Relaxed structures: F-43m ZnSe(110) on I-4 BAsO4(100)

4 cells of ZnSe(110) on 3 of BAsO4(100), with [1-10] along [011]; the film is strained by +4.4% and −3.5% in the plane and +0.2% along its normal. The learned potential PET-MAD placed the film on the substrate, for up to three pairs of terminations. DFT then relaxed up to 6 Å on each side of the interface, with the rest of the substrate held and the rest of the film rigid, and the same atoms of each slab alone.

The interface (27 As, 27 B, 108 O, 40 Se and 40 Zn atoms), relaxed in r2SCAN+rVV10:
242
Lattice="4.4472 6.8046 0 -8.8945 6.8046 0 0 0 53.76" pbc="T T F"
O -1.49 4.058 6.584
O -5.938 10.863 6.584
O -1.49 10.863 6.584
O -3.524 5.933 7.276
O 0.923 5.933 7.276
O -3.524 12.737 7.276
As -2.167 4.945 7.723
As 2.28 4.945 7.723
As -2.167 11.75 7.723
B -4.31 6.535 8.219
B 0.138 6.535 8.219
B -4.31 13.34 8.219
O -5.6 6.198 8.468
O -1.153 6.198 8.468
O 3.295 6.198 8.468
O -8.195 7.59 8.928
O -3.748 7.59 8.928
O 0.7 7.59 8.928
O -2.9 4.258 9.123
O 1.547 4.258 9.123
O -2.9 11.063 9.123
O -1.248 2.603 9.405
O -5.695 9.407 9.405
O -1.248 9.407 9.405
B -2.234 3.441 10.107
B 2.213 3.441 10.107
B -2.234 10.245 10.107
As -0.03 1.728 10.156
As -4.477 8.532 10.156
As -0.03 8.532 10.156
O -3.239 2.638 10.839
O 1.208 2.638 10.839
O -3.239 9.442 10.839
O -1.5 4.206 11.132
O -5.947 11.011 11.132
O -1.5 11.011 11.132
O -0.732 0.8 11.373
O -5.18 7.605 11.373
O -0.732 7.605 11.373
O -3.455 6.006 11.639
O 0.993 6.006 11.639
O -3.455 12.811 11.639
B 0 0 12.366
As -6.671 5.103 12.366
As -2.224 5.103 12.366
As 2.224 5.103 12.366
B -4.447 6.805 12.366
B 0 6.805 12.366
O -5.439 6.006 13.099
O -0.992 6.006 13.099
O 3.455 6.006 13.099
O -8.161 7.603 13.358
O -3.714 7.603 13.358
O 0.734 7.603 13.358
O -2.957 4.2 13.597
O 1.49 4.201 13.597
O -2.957 11.005 13.597
O -1.232 2.604 13.856
O -5.679 9.409 13.856
O -1.232 9.409 13.856
As 0 1.701 14.589
B -2.224 3.402 14.589
B 2.224 3.402 14.589
As -4.447 8.506 14.589
As 0 8.506 14.589
B -2.224 10.207 14.589
O -3.216 2.604 15.323
O 1.232 2.604 15.323
O -3.216 9.409 15.323
O -1.49 4.2 15.581
O -5.937 11.005 15.581
O -1.49 11.005 15.581
O -0.734 0.798 15.821
O -5.181 7.603 15.821
O -0.734 7.603 15.821
O -3.455 6.006 16.079
O 0.992 6.006 16.079
O -3.455 12.811 16.079
B 0 0 16.813
As -6.671 5.103 16.813
As -2.224 5.103 16.813
As 2.224 5.103 16.813
B -4.447 6.805 16.813
B 0 6.805 16.813
O -5.439 6.006 17.546
O -0.992 6.006 17.546
O 3.455 6.006 17.546
O -8.161 7.603 17.805
O -3.714 7.603 17.805
O 0.734 7.603 17.805
O -2.957 4.2 18.044
O 1.49 4.201 18.044
O -2.957 11.005 18.044
O -1.232 2.604 18.303
O -5.679 9.409 18.303
O -1.232 9.409 18.303
As 0 1.701 19.036
B -2.224 3.402 19.036
B 2.224 3.402 19.036
As -4.447 8.506 19.036
As 0 8.506 19.036
B -2.224 10.207 19.036
O -3.216 2.604 19.77
O 1.232 2.604 19.77
O -3.216 9.409 19.77
O -1.49 4.2 20.028
O -5.937 11.005 20.028
O -1.49 11.005 20.028
O -0.734 0.798 20.268
O -5.181 7.603 20.268
O -0.734 7.603 20.268
O -3.455 6.006 20.526
O 0.992 6.006 20.526
O -3.455 12.811 20.526
As 2.241 5.125 21.247
B 0.008 0.02 21.252
As -2.236 5.096 21.264
B -4.463 6.786 21.257
B -0.004 6.792 21.256
As -2.24 11.887 21.252
O -5.467 5.99 21.978
O -0.999 5.996 21.979
O 3.47 6.025 21.985
O -8.162 7.684 22.206
O -3.739 7.553 22.274
O 0.749 7.557 22.263
O -2.959 10.904 22.414
O 1.537 4.217 22.474
O -2.995 4.26 22.522
O -1.198 2.791 22.761
O -1.203 9.321 22.776
O -5.651 9.403 22.784
As 0.046 1.857 23.396
As -4.431 8.488 23.492
As 0.046 8.459 23.499
B -2.208 10.164 23.459
B -6.609 10.271 23.506
B -2.257 3.493 23.55
O -3.202 2.58 24.215
O 1.262 2.68 24.214
O -3.18 9.344 24.194
O -1.549 11.044 24.377
O -5.888 11.1 24.431
O -0.717 0.934 24.603
O -1.637 4.29 24.578
O -5.17 7.588 24.741
O -0.622 7.502 24.75
O -7.707 6.35 24.866
O 1.208 6.083 25.241
B 4.375 6.693 25.237
O -3.307 6.269 25.315
B -4.631 6.54 25.491
B -0.073 6.451 25.497
As -2.415 11.796 25.665
As 2.419 4.974 25.897
As -2.316 4.986 26.009
O 3.664 6.098 26.231
O -5.486 5.834 26.295
O -0.885 5.869 26.437
O -3.398 10.926 26.57
O 2.104 3.956 27.101
O -3.013 4.088 27.145
Se -4.085 6.928 28.922
Se -0.032 3.394 29.039
Se 2.262 6.857 28.974
Se -1.788 10.242 28.994
Zn 2.107 4.449 29.301
Zn -4.143 4.555 29.358
Zn -0.136 1.093 29.602
Zn -2.063 7.978 29.621
Zn -5.221 7.745 30.939
Se -5.285 10.234 30.948
Zn -2.978 11.084 30.934
Se -7.474 6.782 31.034
Zn -0.814 4.24 31.147
Zn 1.401 7.7 31.081
Se -3.066 3.385 31.171
Se -0.814 6.738 31.213
Zn 2.6 4.303 33.034
Se -4.213 6.827 33.03
Se -1.992 10.217 33.05
Zn 0.352 0.896 33.074
Se 0.341 3.379 33.108
Zn -4.187 4.337 33.115
Se 2.538 6.798 33.07
Zn -1.956 7.738 33.135
Se -3.048 3.396 35.072
Zn -0.794 4.304 35.073
Se -7.495 6.798 35.072
Se -0.824 6.798 35.072
Zn -5.242 7.707 35.073
Zn 1.429 7.707 35.073
Se -5.271 10.2 35.072
Zn -3.018 11.109 35.073
Zn 0.317 0.902 37.072
Se 0.288 3.396 37.071
Zn -4.13 4.304 37.072
Zn 2.541 4.304 37.072
Se -4.16 6.798 37.071
Se 2.511 6.798 37.071
Zn -1.906 7.707 37.072
Se -1.936 10.2 37.071
Se -3.048 3.396 39.071
Zn -0.794 4.304 39.072
Se -7.495 6.798 39.071
Se -0.824 6.798 39.071
Zn -5.242 7.707 39.072
Zn 1.429 7.707 39.072
Se -5.271 10.2 39.071
Zn -3.018 11.109 39.072
Zn 0.317 0.902 41.071
Se 0.288 3.396 41.07
Zn -4.13 4.304 41.071
Zn 2.541 4.304 41.071
Se -4.16 6.798 41.07
Se 2.511 6.798 41.07
Zn -1.906 7.707 41.071
Se -1.936 10.2 41.07
Zn -0.8 4.316 43.044
Zn -5.247 7.718 43.044
Zn 1.424 7.718 43.044
Zn -3.023 11.12 43.044
Se -3.058 3.406 43.083
Se -7.505 6.809 43.083
Se -0.835 6.809 43.083
Se -5.282 10.211 43.083
Se 0.286 3.396 45.047
Se -4.161 6.798 45.047
Se 2.51 6.798 45.047
Se -1.938 10.201 45.047
Zn 0.32 0.89 45.137
Zn -4.127 4.293 45.137
Zn 2.544 4.293 45.137
Zn -1.903 7.695 45.137
Zn -1.11 4.59 46.588
Zn -5.558 7.992 46.588
Zn 1.113 7.992 46.588
Zn -3.334 11.394 46.588
Se -3.136 3.489 47.21
Se -7.583 6.891 47.21
Se -0.912 6.891 47.21
Se -5.36 10.294 47.21

The strained slab of F-43m ZnSe(110) alone (40 Se and 40 Zn atoms), relaxed in r2SCAN+rVV10:
80
Lattice="4.4472 6.8046 0 -8.8945 6.8046 0 0 0 32" pbc="T T F"
Se 0.21 3.53 6.861
Se -4.237 6.934 6.864
Se 2.434 6.932 6.861
Se -2.014 10.335 6.862
Zn 0.01 1.228 7.483
Zn -4.438 4.631 7.484
Zn 2.233 4.63 7.484
Zn -2.214 8.034 7.485
Zn -0.779 4.337 8.934
Zn -5.227 7.74 8.934
Zn 1.445 7.739 8.934
Zn -3.002 11.142 8.934
Se -3.038 3.439 9.026
Se -7.484 6.842 9.026
Se -0.814 6.842 9.026
Se -5.261 10.245 9.026
Zn 0.324 0.96 11.027
Se 0.288 3.454 10.991
Zn -4.124 4.363 11.027
Zn 2.547 4.363 11.027
Se -4.16 6.856 10.99
Se 2.511 6.856 10.992
Zn -1.901 7.766 11.027
Se -1.936 10.259 10.991
Se -3.035 3.443 13.002
Zn -0.782 4.352 13.002
Se -7.483 6.846 13.002
Se -0.812 6.846 13.002
Zn -5.229 7.754 13.002
Zn 1.441 7.754 13.002
Se -5.259 10.248 13.002
Zn -3.006 11.156 13.002
Zn 0.33 0.95 15.002
Se 0.3 3.443 15.001
Zn -4.118 4.352 15.002
Zn 2.553 4.352 15.002
Se -4.147 6.846 15.001
Se 2.524 6.846 15.001
Zn -1.894 7.754 15.002
Se -1.924 10.248 15.001
Se -3.035 3.443 17.001
Zn -0.782 4.352 17.001
Se -7.483 6.846 17.001
Se -0.812 6.846 17.001
Zn -5.229 7.754 17.001
Zn 1.441 7.754 17.001
Se -5.259 10.248 17.001
Zn -3.006 11.156 17.001
Zn 0.33 0.95 19.001
Se 0.3 3.443 19
Zn -4.118 4.352 19.001
Zn 2.553 4.352 19.001
Se -4.147 6.846 19
Se 2.524 6.846 19
Zn -1.894 7.754 19.001
Se -1.924 10.248 19
Se -3.046 3.454 21.012
Zn -0.787 4.363 20.973
Se -7.493 6.856 21.012
Se -0.822 6.856 21.012
Zn -5.235 7.766 20.973
Zn 1.436 7.766 20.973
Se -5.269 10.258 21.012
Zn -3.011 11.168 20.973
Se 0.298 3.444 22.977
Se -4.149 6.846 22.977
Se 2.522 6.846 22.977
Se -1.925 10.248 22.977
Zn 0.333 0.938 23.066
Zn -4.114 4.34 23.066
Zn 2.556 4.34 23.066
Zn -1.891 7.742 23.066
Zn -1.098 4.637 24.518
Zn -5.545 8.039 24.518
Zn 1.126 8.039 24.518
Zn -3.322 11.442 24.518
Se -3.124 3.536 25.139
Se -7.571 6.939 25.139
Se -0.9 6.939 25.139
Se -5.347 10.341 25.139
